Relaxed structures from a DFT study of a vacancy of Mo beside a vacancy of Se in free-standing monolayer 2H-MoSe2

They can include metastable forms and reference structures, such as a clean host or a free molecule. Learned potentials proposed many of the starting structures, and made any amorphous part.

A slab (Mo35Se71, charge -2, net moment 2 μB), relaxed in r2SCAN+rVV10:
106
Lattice="19.822 0 0 -9.911 17.1663 0 0 0 19" pbc="T T F"
Se 6.588 1.912 7.847
Se 9.912 1.912 7.848
Se 13.238 1.912 7.849
Se -1.639 4.762 7.821
Se 1.64 4.764 7.821
Se 8.256 4.771 7.844
Se 11.568 4.77 7.844
Se -3.299 7.631 7.836
Se 0 7.628 7.843
Se 3.299 7.632 7.835
Se 6.606 7.634 7.842
Se 9.912 7.637 7.842
Se 13.217 7.633 7.842
Se -4.942 10.484 7.835
Se -1.646 10.486 7.836
Se 1.646 10.486 7.836
Se 4.941 10.484 7.836
Se 8.259 10.509 7.84
Se 11.563 10.508 7.84
Se -6.572 13.339 7.833
Se -3.283 13.341 7.834
Se 0 13.344 7.838
Se 3.282 13.34 7.835
Se 6.569 13.337 7.835
Se -8.177 16.196 7.831
Se -4.912 16.2 7.833
Se -1.64 16.209 7.837
Se 1.64 16.209 7.838
Se 4.911 16.198 7.835
Se 8.177 16.193 7.84
Se 3.226 1.893 7.857
Se 16.602 1.889 7.863
Se 4.942 4.768 7.85
Se 14.882 4.765 7.851
Se 9.91 13.412 7.852
Se 0.004 1.156 9.46
Mo -1.601 2.932 9.502
Mo 1.609 2.93 9.499
Mo 4.926 2.861 9.498
Mo 8.251 2.864 9.498
Mo 11.573 2.864 9.499
Mo 14.899 2.86 9.5
Mo -3.29 5.738 9.5
Mo 0 5.72 9.497
Mo 3.291 5.74 9.498
Mo 6.603 5.726 9.497
Mo 9.912 5.727 9.497
Mo 13.221 5.725 9.498
Mo -4.945 8.583 9.496
Mo -1.651 8.586 9.496
Mo 1.651 8.586 9.496
Mo 4.946 8.583 9.496
Mo 8.259 8.595 9.495
Mo 11.564 8.595 9.495
Mo -6.585 11.433 9.493
Mo -3.29 11.438 9.495
Mo 0 11.438 9.496
Mo 3.29 11.437 9.496
Mo 6.584 11.432 9.494
Mo 9.912 11.472 9.491
Mo -8.201 14.311 9.488
Mo -4.92 14.293 9.494
Mo -1.641 14.299 9.497
Mo 1.641 14.299 9.497
Mo 4.918 14.292 9.496
Mo 8.199 14.306 9.49
Mo -6.553 17.126 9.492
Mo 6.552 17.119 9.497
Mo -3.277 17.16 9.498
Mo 0 17.163 9.499
Mo 3.277 17.159 9.499
Se 3.225 1.889 11.136
Se 6.587 1.912 11.149
Se 9.912 1.911 11.15
Se 16.602 1.888 11.137
Se 4.942 4.768 11.146
Se 14.881 4.767 11.148
Se 0 7.63 11.149
Se 6.607 7.636 11.15
Se 9.912 7.64 11.149
Se 13.216 7.636 11.15
Se 8.261 10.511 11.146
Se 11.562 10.511 11.146
Se -6.576 13.342 11.149
Se 9.912 13.413 11.127
Se -8.199 16.204 11.132
Se 8.187 16.196 11.141
Se 13.237 1.911 11.151
Se -1.636 4.769 11.179
Se 1.638 4.768 11.177
Se 8.256 4.772 11.152
Se 11.567 4.772 11.152
Se -3.299 7.634 11.159
Se 3.3 7.634 11.158
Se -4.944 10.486 11.154
Se -1.647 10.487 11.155
Se 1.646 10.486 11.156
Se 4.943 10.485 11.155
Se -3.285 13.341 11.156
Se -0.001 13.343 11.156
Se 3.283 13.339 11.158
Se 6.574 13.338 11.152
Se -4.917 16.199 11.158
Se -1.641 16.208 11.159
Se 1.64 16.207 11.159
Se 4.913 16.196 11.161

A slab (Mo35Se71, charge -2), relaxed in r2SCAN+rVV10:
106
Lattice="19.822 0 0 -9.911 17.1663 0 0 0 19" pbc="T T F"
Se 3.314 1.901 7.808
Se 6.619 1.909 7.845
Se 9.913 1.908 7.848
Se 16.51 1.898 7.82
Se 4.964 4.777 7.85
Se 8.265 4.781 7.843
Se 11.559 4.78 7.845
Se -3.298 7.609 7.838
Se 3.297 7.61 7.835
Se 6.614 7.648 7.846
Se 13.209 7.646 7.848
Se 9.911 7.657 7.848
Se -4.938 10.475 7.843
Se -1.643 10.458 7.841
Se 1.643 10.459 7.841
Se 4.938 10.477 7.844
Se 8.266 10.539 7.848
Se 11.555 10.538 7.847
Se -6.543 13.334 7.827
Se -3.271 13.328 7.838
Se 0.001 13.324 7.841
Se 3.273 13.329 7.842
Se 6.543 13.336 7.833
Se -4.893 16.201 7.834
Se -1.63 16.196 7.835
Se 1.633 16.196 7.838
Se 4.896 16.202 7.843
Se 13.206 1.909 7.851
Se -1.654 4.684 7.86
Se 1.651 4.686 7.855
Se 14.86 4.775 7.856
Se -0.001 7.576 7.852
Se 9.909 13.494 7.894
Se -8.151 16.21 7.859
Se 8.158 16.214 7.878
Mo 3.414 0.037 9.492
Mo 16.407 0.036 9.506
Se 0 1.111 9.496
Mo 1.719 2.783 9.496
Mo 18.105 2.785 9.506
Mo 4.962 2.863 9.496
Mo 8.264 2.871 9.499
Mo 11.558 2.871 9.502
Mo 14.861 2.863 9.505
Mo -3.301 5.719 9.503
Mo -0.001 5.657 9.5
Mo 3.301 5.719 9.498
Mo 6.618 5.737 9.499
Mo 9.911 5.741 9.5
Mo 13.204 5.737 9.502
Mo -4.942 8.573 9.501
Mo -1.65 8.553 9.5
Mo 1.65 8.553 9.499
Mo 4.942 8.573 9.499
Mo 8.262 8.618 9.5
Mo 11.561 8.618 9.5
Mo -6.581 11.44 9.499
Mo -3.282 11.423 9.499
Mo 0 11.415 9.5
Mo 3.281 11.423 9.501
Mo 6.58 11.44 9.501
Mo 9.911 11.513 9.5
Mo -4.906 14.284 9.497
Mo -1.634 14.288 9.499
Mo 1.634 14.288 9.501
Mo 4.905 14.284 9.504
Mo -8.116 14.364 9.497
Mo 8.116 14.363 9.503
Mo -3.256 17.152 9.498
Mo 0 17.154 9.5
Mo 3.256 17.152 9.503
Se 6.617 1.909 11.15
Se -1.651 4.689 11.147
Se 1.653 4.685 11.14
Se 4.963 4.775 11.145
Se 0.001 7.576 11.147
Se 9.913 13.493 11.105
Se -8.163 16.217 11.118
Se 8.152 16.211 11.139
Se 3.314 1.898 11.181
Se 9.91 1.908 11.153
Se 13.203 1.909 11.156
Se 16.508 1.9 11.192
Se 8.263 4.78 11.156
Se 11.557 4.781 11.158
Se 14.859 4.777 11.152
Se -3.297 7.611 11.165
Se 3.297 7.609 11.162
Se 6.613 7.646 11.153
Se 13.208 7.648 11.154
Se 9.911 7.657 11.152
Se -4.938 10.477 11.156
Se -1.643 10.458 11.158
Se 1.642 10.457 11.159
Se 4.937 10.475 11.157
Se 8.267 10.538 11.152
Se 11.556 10.539 11.152
Se -6.543 13.336 11.167
Se -3.273 13.329 11.159
Se -0.001 13.323 11.159
Se 3.271 13.327 11.163
Se 6.543 13.334 11.173
Se -4.897 16.203 11.158
Se -1.633 16.196 11.163
Se 1.63 16.196 11.166
Se 4.893 16.201 11.167

A slab (Mo35Se71, charge -2), relaxed in r2SCAN+rVV10:
106
Lattice="19.822 0 0 -9.911 17.1663 0 0 0 19" pbc="T T F"
Se 3.251 1.92 7.724
Se 6.605 1.908 7.726
Se 9.919 1.908 7.733
Se 1.615 4.714 7.738
Se 4.949 4.777 7.724
Se 8.262 4.78 7.721
Se 11.568 4.776 7.73
Se -3.29 7.606 7.733
Se 3.292 7.618 7.728
Se 13.214 7.643 7.73
Se 6.609 7.653 7.729
Se 9.91 7.658 7.731
Se -4.941 10.482 7.729
Se -1.64 10.467 7.733
Se 1.649 10.473 7.739
Se 4.944 10.494 7.747
Se 11.544 10.542 7.74
Se -3.276 13.338 7.723
Se 0.009 13.337 7.737
Se -6.569 13.352 7.721
Se -8.163 16.227 7.727
Se -4.915 16.213 7.73
Se -1.635 16.206 7.726
Se 1.659 16.206 7.742
Se 13.233 1.904 7.759
Se 16.574 1.877 7.804
Se -1.623 4.689 7.768
Se 14.879 4.757 7.754
Se -0.001 7.583 7.756
Se 8.264 10.547 7.752
Se 3.296 13.35 7.757
Se 6.571 13.366 7.775
Se 9.892 13.501 7.833
Se 4.98 16.225 7.817
Se 8.366 16.303 8.037
Mo 3.367 0.034 9.376
Mo 1.653 2.857 9.435
Mo 4.949 2.869 9.375
Mo 8.258 2.871 9.377
Mo 11.564 2.871 9.392
Mo 14.873 2.866 9.427
Mo -3.29 5.716 9.4
Mo 0.003 5.673 9.416
Mo 3.29 5.715 9.38
Mo 6.61 5.737 9.375
Mo 9.912 5.739 9.379
Mo 13.213 5.736 9.388
Mo -4.943 8.576 9.385
Mo -1.65 8.565 9.396
Mo 1.649 8.565 9.396
Mo 4.943 8.576 9.389
Mo 8.259 8.614 9.389
Mo 11.563 8.614 9.384
Mo -6.586 11.442 9.385
Mo -3.285 11.433 9.385
Mo 0 11.426 9.394
Mo 3.284 11.433 9.404
Mo 6.585 11.442 9.415
Mo 9.908 11.502 9.414
Mo -4.915 14.289 9.381
Mo -1.638 14.297 9.387
Mo 1.64 14.297 9.404
Mo 4.919 14.285 9.446
Mo -8.132 14.353 9.418
Mo -3.271 17.162 9.387
Mo 0.002 17.161 9.391
Mo 3.273 17.162 9.421
Mo 16.466 0.04 9.541
Mo 18.151 2.844 9.485
Mo 8.121 14.364 9.479
Se 0.006 1.473 10.51
Se 6.606 1.918 11.033
Se 9.904 1.916 11.037
Se 4.959 4.772 11.026
Se 8.258 4.78 11.031
Se 11.557 4.785 11.04
Se 3.3 7.61 11.048
Se 6.61 7.638 11.038
Se 9.912 7.65 11.035
Se 13.211 7.647 11.038
Se -4.939 10.481 11.039
Se -1.648 10.474 11.05
Se 11.565 10.525 11.045
Se -3.279 13.339 11.044
Se -8.21 16.186 11.004
Se -4.925 16.209 11.038
Se -1.642 16.206 11.049
Se 3.315 1.894 11.058
Se 13.199 1.92 11.066
Se -1.66 4.737 11.092
Se 1.671 4.719 11.072
Se 14.859 4.789 11.054
Se -3.301 7.622 11.053
Se 0.001 7.603 11.054
Se 1.64 10.468 11.056
Se 4.935 10.47 11.058
Se 8.266 10.518 11.059
Se -6.535 13.326 11.059
Se -0.007 13.335 11.052
Se 3.262 13.328 11.078
Se 6.534 13.311 11.121
Se 9.924 13.458 11.051
Se 1.626 16.206 11.067
Se 4.878 16.198 11.116
Se 16.496 1.932 11.153
Se 8.051 16.126 11.279

A slab (Mo35Se71, charge -2, net moment 4 μB), relaxed in r2SCAN+rVV10:
106
Lattice="19.822 0 0 -9.911 17.1663 0 0 0 19" pbc="T T F"
Se 3.28 1.876 7.825
Se 6.604 1.901 7.842
Se 9.911 1.903 7.845
Se 13.219 1.901 7.845
Se 16.543 1.874 7.833
Se -1.654 4.8 7.804
Se 1.651 4.801 7.801
Se 8.256 4.764 7.844
Se 11.566 4.764 7.845
Se 6.605 7.629 7.844
Se 9.911 7.628 7.846
Se 13.216 7.628 7.846
Se -3.307 7.654 7.834
Se 3.305 7.655 7.832
Se -4.951 10.494 7.841
Se -1.649 10.496 7.839
Se 1.647 10.497 7.839
Se 4.949 10.494 7.841
Se 8.257 10.494 7.845
Se 11.563 10.494 7.845
Se -6.588 13.343 7.834
Se -3.292 13.346 7.839
Se 3.291 13.346 7.84
Se 6.585 13.343 7.836
Se -0.001 13.35 7.841
Se 9.91 13.367 7.848
Se -4.935 16.192 7.834
Se -1.646 16.207 7.839
Se 1.646 16.207 7.839
Se 4.937 16.193 7.837
Se 4.939 4.767 7.858
Se 14.882 4.766 7.861
Se -0.001 7.633 7.857
Se -8.271 16.21 7.898
Se 8.272 16.21 7.902
Se -0.001 1.411 9.501
Mo 4.95 2.838 9.497
Mo 14.871 2.838 9.502
Mo 8.256 2.855 9.499
Mo 11.564 2.855 9.5
Mo 1.773 2.988 9.497
Mo 18.048 2.99 9.503
Mo -0.001 5.712 9.499
Mo 6.605 5.721 9.498
Mo 9.91 5.718 9.499
Mo 13.215 5.721 9.5
Mo -3.291 5.771 9.501
Mo 3.289 5.771 9.498
Mo -4.952 8.592 9.5
Mo -1.661 8.6 9.5
Mo 1.66 8.6 9.499
Mo 4.951 8.592 9.499
Mo 8.257 8.585 9.499
Mo 11.564 8.585 9.499
Mo -6.596 11.44 9.499
Mo -3.296 11.445 9.499
Mo -0.001 11.447 9.499
Mo 3.294 11.445 9.499
Mo 6.594 11.439 9.5
Mo 9.91 11.448 9.499
Mo -8.229 14.276 9.499
Mo -4.937 14.293 9.498
Mo -1.646 14.302 9.499
Mo 1.644 14.302 9.499
Mo 4.935 14.293 9.5
Mo 8.227 14.275 9.5
Mo -6.569 17.133 9.495
Mo 6.568 17.13 9.504
Mo -3.289 17.154 9.498
Mo -0.001 17.158 9.499
Mo 3.288 17.154 9.5
Se 4.938 4.766 11.137
Se 14.882 4.767 11.141
Se 0 7.633 11.142
Se -8.275 16.211 11.096
Se 8.268 16.209 11.102
Se 3.278 1.875 11.167
Se 6.602 1.901 11.154
Se 9.91 1.903 11.153
Se 13.217 1.901 11.156
Se 16.542 1.876 11.173
Se -1.653 4.802 11.199
Se 1.653 4.8 11.194
Se 8.254 4.764 11.153
Se 11.565 4.764 11.154
Se 6.604 7.629 11.153
Se 9.91 7.628 11.152
Se 13.216 7.629 11.154
Se -3.306 7.655 11.166
Se 3.305 7.654 11.165
Se -4.95 10.494 11.158
Se -1.648 10.497 11.16
Se 1.647 10.496 11.159
Se 4.949 10.493 11.157
Se 8.257 10.494 11.154
Se 11.564 10.494 11.154
Se -6.587 13.344 11.163
Se -3.292 13.346 11.159
Se 3.29 13.345 11.16
Se 6.586 13.343 11.164
Se -0.001 13.35 11.158
Se 9.911 13.367 11.151
Se -4.939 16.194 11.161
Se -1.647 16.207 11.159
Se 1.644 16.207 11.16
Se 4.933 16.192 11.165

A slab (Mo35Se71, charge -2, net moment 2 μB), relaxed in HSE06:
106
Lattice="19.6876 0 0 -9.8438 17.05 0 0 0 19" pbc="T T F"
Se -1.626 4.742 7.825
Se 1.627 4.742 7.826
Se -3.277 7.582 7.845
Se 3.277 7.583 7.845
Se -4.908 10.413 7.845
Se -1.636 10.418 7.846
Se 1.635 10.418 7.845
Se 4.908 10.413 7.846
Se -6.526 13.247 7.845
Se 6.524 13.245 7.845
Se -3.26 13.251 7.844
Se -0.001 13.255 7.847
Se 3.259 13.25 7.844
Se -8.118 16.081 7.847
Se -4.877 16.087 7.842
Se -1.629 16.099 7.846
Se 1.628 16.099 7.846
Se 4.875 16.086 7.842
Se 3.201 1.878 7.871
Se 6.541 1.899 7.857
Se 9.844 1.899 7.856
Se 13.148 1.899 7.857
Se 16.491 1.875 7.874
Se 4.908 4.736 7.858
Se 8.199 4.738 7.852
Se 11.489 4.738 7.852
Se 14.781 4.734 7.858
Se 0 7.585 7.85
Se 6.561 7.581 7.852
Se 9.844 7.584 7.851
Se 13.127 7.581 7.852
Se 8.203 10.434 7.851
Se 11.485 10.434 7.851
Se 9.844 13.315 7.863
Se 8.118 16.079 7.851
Se 0.001 1.143 9.478
Mo 4.891 2.844 9.5
Mo 8.195 2.845 9.5
Mo 11.494 2.845 9.5
Mo 14.798 2.843 9.5
Mo -1.578 2.924 9.501
Mo 1.583 2.921 9.5
Mo -3.269 5.7 9.5
Mo 0 5.695 9.498
Mo 3.27 5.702 9.5
Mo 6.558 5.687 9.499
Mo 9.844 5.687 9.499
Mo 13.131 5.686 9.499
Mo -4.913 8.525 9.498
Mo -1.64 8.531 9.498
Mo 1.64 8.532 9.498
Mo 4.913 8.525 9.498
Mo 8.203 8.534 9.498
Mo 11.485 8.533 9.498
Mo -6.54 11.353 9.497
Mo -3.268 11.361 9.498
Mo -0.001 11.363 9.498
Mo 3.267 11.36 9.498
Mo 6.539 11.353 9.497
Mo 9.844 11.389 9.496
Mo -8.145 14.203 9.494
Mo -4.884 14.194 9.498
Mo -1.63 14.203 9.499
Mo 1.629 14.202 9.499
Mo 4.882 14.194 9.498
Mo 8.143 14.2 9.494
Mo -6.504 17.003 9.497
Mo -3.255 17.043 9.5
Mo 0 17.047 9.5
Mo 3.254 17.043 9.5
Mo 6.503 16.998 9.498
Se 3.201 1.877 11.127
Se 6.541 1.899 11.143
Se 9.844 1.899 11.144
Se 13.148 1.898 11.143
Se 16.491 1.874 11.125
Se 4.908 4.736 11.141
Se 8.2 4.739 11.147
Se 11.489 4.739 11.146
Se 14.781 4.735 11.141
Se 0 7.586 11.146
Se 6.561 7.583 11.145
Se 9.844 7.585 11.145
Se 13.127 7.582 11.145
Se -4.91 10.414 11.15
Se 8.204 10.436 11.143
Se 11.484 10.436 11.142
Se -6.529 13.248 11.147
Se 6.527 13.246 11.148
Se 9.844 13.316 11.126
Se -8.132 16.085 11.133
Se 8.125 16.082 11.136
Se -1.625 4.746 11.175
Se 1.626 4.745 11.173
Se -3.277 7.583 11.152
Se 3.277 7.584 11.152
Se -1.636 10.418 11.151
Se 1.635 10.418 11.151
Se 4.909 10.414 11.15
Se 3.26 13.25 11.153
Se -3.261 13.25 11.153
Se -0.001 13.255 11.151
Se -4.88 16.087 11.155
Se -1.63 16.098 11.153
Se 1.629 16.098 11.153
Se 4.877 16.085 11.155

A slab (Mo35Se71, charge -2), relaxed in HSE06:
106
Lattice="19.6876 0 0 -9.8438 17.05 0 0 0 19" pbc="T T F"
Se 3.294 1.891 7.821
Se 16.395 1.889 7.82
Se 11.479 4.75 7.85
Se -3.274 7.558 7.843
Se 3.275 7.557 7.845
Se -4.903 10.405 7.85
Se -1.631 10.388 7.848
Se 1.631 10.387 7.848
Se -6.492 13.242 7.831
Se -3.248 13.24 7.846
Se 0 13.235 7.848
Se 3.248 13.239 7.845
Se 6.492 13.241 7.831
Se -4.86 16.094 7.846
Se -1.621 16.089 7.844
Se 1.619 16.088 7.842
Se 4.861 16.094 7.844
Se 6.572 1.898 7.858
Se 9.843 1.898 7.855
Se 13.115 1.898 7.855
Se -1.643 4.654 7.866
Se 1.643 4.654 7.867
Se 4.931 4.746 7.861
Se 8.208 4.75 7.852
Se 14.757 4.746 7.858
Se 0 7.524 7.86
Se 6.569 7.596 7.854
Se 9.844 7.606 7.854
Se 13.119 7.596 7.852
Se 4.903 10.404 7.85
Se 8.21 10.467 7.853
Se 11.478 10.468 7.852
Se 9.844 13.406 7.9
Se -8.088 16.097 7.866
Se 8.095 16.097 7.875
Mo 3.393 0.044 9.497
Mo 16.294 0.043 9.497
Se 0.001 1.082 9.483
Mo 1.701 2.757 9.501
Mo 4.927 2.849 9.502
Mo 14.761 2.849 9.499
Mo 17.988 2.758 9.5
Mo 8.209 2.854 9.501
Mo 11.479 2.854 9.5
Mo -0.001 5.619 9.5
Mo 3.281 5.68 9.502
Mo 6.575 5.7 9.502
Mo 9.844 5.704 9.5
Mo 13.113 5.7 9.499
Mo 16.406 5.679 9.5
Mo -4.908 8.515 9.499
Mo -1.638 8.496 9.499
Mo 1.639 8.496 9.5
Mo 4.909 8.515 9.5
Mo 8.206 8.561 9.499
Mo 11.482 8.561 9.498
Mo -3.258 11.347 9.499
Mo 0 11.339 9.499
Mo 3.259 11.346 9.499
Mo -6.535 11.363 9.497
Mo 6.535 11.362 9.498
Mo 9.844 11.435 9.496
Mo -4.871 14.185 9.498
Mo -1.622 14.193 9.5
Mo 1.622 14.193 9.499
Mo 4.871 14.185 9.497
Mo -8.05 14.261 9.495
Mo 8.05 14.261 9.494
Mo -3.233 17.037 9.501
Mo 0 17.04 9.5
Mo 3.233 17.037 9.498
Se 6.573 1.898 11.146
Se 9.845 1.897 11.145
Se 13.115 1.897 11.143
Se -1.643 4.656 11.135
Se 1.641 4.656 11.135
Se 4.931 4.747 11.144
Se 11.48 4.75 11.149
Se 14.757 4.746 11.141
Se 0 7.524 11.14
Se 6.57 7.598 11.147
Se 9.844 7.608 11.144
Se 13.119 7.597 11.145
Se -4.904 10.405 11.147
Se 4.904 10.406 11.148
Se 8.211 10.469 11.143
Se 11.477 10.469 11.142
Se 9.843 13.408 11.09
Se -8.105 16.1 11.11
Se 8.094 16.097 11.12
Se 3.292 1.887 11.18
Se 16.395 1.887 11.177
Se 8.209 4.75 11.151
Se -3.275 7.559 11.155
Se 3.275 7.559 11.157
Se -1.632 10.388 11.151
Se 1.632 10.389 11.151
Se -6.495 13.243 11.162
Se -3.249 13.239 11.153
Se 0 13.235 11.151
Se 3.249 13.24 11.152
Se 6.495 13.243 11.162
Se -4.864 16.094 11.153
Se -1.62 16.088 11.158
Se 1.621 16.088 11.156
Se 4.862 16.093 11.151

A slab (Mo35Se71, charge -2, net moment 4 μB), relaxed in HSE06:
106
Lattice="19.6876 0 0 -9.8438 17.05 0 0 0 19" pbc="T T F"
Se 3.258 1.861 7.837
Se 16.432 1.856 7.841
Se -1.643 4.785 7.806
Se 1.644 4.784 7.808
Se -3.284 7.609 7.841
Se 3.285 7.609 7.842
Se -4.917 10.424 7.848
Se -1.637 10.43 7.847
Se 1.637 10.43 7.847
Se 4.917 10.424 7.849
Se -6.548 13.253 7.844
Se -3.271 13.257 7.847
Se 0 13.263 7.849
Se 3.271 13.256 7.848
Se 6.547 13.252 7.846
Se 9.844 13.262 7.849
Se -4.902 16.081 7.84
Se -1.636 16.098 7.848
Se 1.635 16.098 7.848
Se 4.902 16.08 7.841
Se 6.558 1.887 7.852
Se 9.844 1.89 7.854
Se 13.131 1.887 7.852
Se 4.905 4.734 7.87
Se 8.2 4.73 7.853
Se 11.488 4.729 7.853
Se 14.784 4.733 7.869
Se 0 7.591 7.865
Se 6.56 7.575 7.854
Se 9.844 7.572 7.854
Se 13.128 7.574 7.853
Se 8.201 10.417 7.853
Se 11.487 10.416 7.853
Se -8.227 16.1 7.909
Se 8.223 16.097 7.904
Se 0 1.402 9.499
Mo 4.918 2.818 9.5
Mo 8.202 2.834 9.501
Mo 11.487 2.834 9.501
Mo 14.771 2.817 9.5
Mo 1.76 2.979 9.499
Mo 17.928 2.986 9.5
Mo -3.269 5.74 9.5
Mo 0 5.686 9.5
Mo 3.269 5.74 9.501
Mo 6.562 5.681 9.501
Mo 9.844 5.676 9.501
Mo 13.127 5.68 9.5
Mo -4.92 8.536 9.5
Mo -1.65 8.549 9.5
Mo 1.651 8.549 9.501
Mo 4.92 8.536 9.501
Mo 8.202 8.522 9.501
Mo 11.486 8.521 9.5
Mo -6.552 11.36 9.499
Mo -3.275 11.369 9.5
Mo 0 11.373 9.501
Mo 3.274 11.369 9.501
Mo 6.552 11.36 9.501
Mo 9.844 11.363 9.5
Mo -4.906 14.197 9.499
Mo -1.636 14.207 9.5
Mo 1.635 14.206 9.501
Mo 4.904 14.196 9.5
Mo 8.189 14.17 9.499
Mo 11.499 14.171 9.5
Mo -6.527 17.005 9.497
Mo -3.269 17.038 9.5
Mo 0 17.043 9.501
Mo 3.268 17.037 9.5
Mo 6.528 16.998 9.501
Se 6.558 1.887 11.149
Se 9.844 1.889 11.148
Se 13.131 1.887 11.149
Se 4.904 4.734 11.132
Se 8.2 4.73 11.149
Se 11.489 4.729 11.148
Se 14.784 4.733 11.131
Se 0 7.59 11.136
Se 6.561 7.575 11.148
Se 9.844 7.572 11.147
Se 13.128 7.575 11.147
Se 8.201 10.417 11.148
Se 11.487 10.417 11.147
Se 9.844 13.262 11.15
Se -8.229 16.099 11.089
Se 8.221 16.098 11.095
Se 3.256 1.859 11.16
Se 16.432 1.857 11.16
Se -1.643 4.785 11.194
Se 1.644 4.782 11.192
Se -3.285 7.609 11.159
Se 3.284 7.609 11.16
Se -4.918 10.424 11.151
Se -1.638 10.43 11.154
Se 1.637 10.43 11.154
Se 4.917 10.424 11.153
Se -6.548 13.253 11.154
Se -3.272 13.257 11.152
Se -0.001 13.263 11.152
Se 3.271 13.257 11.153
Se 6.548 13.253 11.155
Se -4.905 16.081 11.159
Se -1.636 16.098 11.153
Se 1.635 16.098 11.153
Se 4.901 16.08 11.159

A slab (Mo35Se71, charge -2), relaxed in HSE06:
106
Lattice="19.6876 0 0 -9.8438 17.05 0 0 0 19" pbc="T T F"
Se -1.596 4.784 7.783
Se 1.596 4.784 7.783
Se 0 7.625 7.843
Se -4.911 10.411 7.845
Se -1.639 10.43 7.847
Se 1.638 10.43 7.847
Se 4.91 10.411 7.845
Se -3.268 13.253 7.847
Se 0 13.262 7.847
Se 3.268 13.252 7.847
Se 9.843 13.271 7.848
Se -4.882 16.081 7.829
Se 4.881 16.08 7.829
Se 3.085 1.884 7.933
Se 6.51 1.897 7.859
Se 9.844 1.898 7.858
Se 13.179 1.897 7.859
Se 16.606 1.883 7.934
Se 4.888 4.72 7.855
Se 8.191 4.728 7.856
Se 11.498 4.728 7.856
Se 14.8 4.719 7.854
Se -3.277 7.582 7.851
Se 3.277 7.582 7.851
Se 6.555 7.569 7.853
Se 9.844 7.569 7.852
Se 13.133 7.569 7.853
Se 8.2 10.416 7.856
Se 11.488 10.416 7.856
Se -6.545 13.244 7.856
Se 6.544 13.242 7.856
Se -8.148 16.08 7.872
Se -1.636 16.103 7.851
Se 1.636 16.103 7.851
Se 8.145 16.077 7.871
Mo 9.844 0 9.5
Se 0.002 1.134 9.498
Mo 4.854 2.847 9.5
Mo 8.181 2.835 9.5
Mo 11.507 2.835 9.5
Mo 14.836 2.846 9.5
Mo -1.389 3.076 9.5
Mo 1.392 3.076 9.5
Mo -3.251 5.689 9.5
Mo 0 5.739 9.5
Mo 3.252 5.689 9.5
Mo 6.539 5.675 9.5
Mo 9.844 5.675 9.5
Mo 13.149 5.674 9.5
Mo -4.913 8.523 9.5
Mo -1.64 8.543 9.5
Mo 1.64 8.543 9.5
Mo 4.913 8.523 9.5
Mo 8.201 8.513 9.5
Mo 11.488 8.513 9.5
Mo -6.538 11.344 9.5
Mo 6.537 11.343 9.5
Mo -3.274 11.362 9.5
Mo 0 11.372 9.5
Mo 3.273 11.362 9.5
Mo 9.844 11.366 9.5
Mo -4.89 14.201 9.5
Mo -1.633 14.204 9.5
Mo 1.633 14.203 9.5
Mo 4.889 14.199 9.5
Mo 8.193 14.172 9.5
Mo 11.493 14.174 9.5
Mo -6.518 16.942 9.5
Mo 6.518 16.941 9.5
Mo -3.275 17.043 9.5
Mo 3.275 17.043 9.5
Se 3.085 1.885 11.066
Se 6.51 1.897 11.141
Se 9.844 1.898 11.142
Se 13.179 1.897 11.14
Se 16.606 1.883 11.066
Se 4.888 4.72 11.145
Se 8.191 4.728 11.143
Se 11.498 4.728 11.144
Se 14.8 4.719 11.146
Se -3.277 7.582 11.149
Se 3.277 7.582 11.149
Se 6.555 7.569 11.147
Se 9.844 7.569 11.148
Se 13.133 7.569 11.147
Se 8.2 10.416 11.144
Se 11.488 10.416 11.144
Se -6.545 13.244 11.144
Se 6.544 13.242 11.144
Se -8.149 16.081 11.128
Se -1.636 16.103 11.149
Se 1.636 16.103 11.149
Se 8.145 16.078 11.129
Se -1.596 4.783 11.217
Se 1.596 4.784 11.217
Se 0 7.625 11.157
Se -4.911 10.412 11.155
Se -1.639 10.43 11.153
Se 1.638 10.43 11.153
Se 4.91 10.411 11.155
Se -3.268 13.253 11.153
Se 0 13.263 11.153
Se 3.268 13.252 11.153
Se 9.843 13.271 11.152
Se -4.883 16.081 11.171
Se 4.882 16.08 11.171
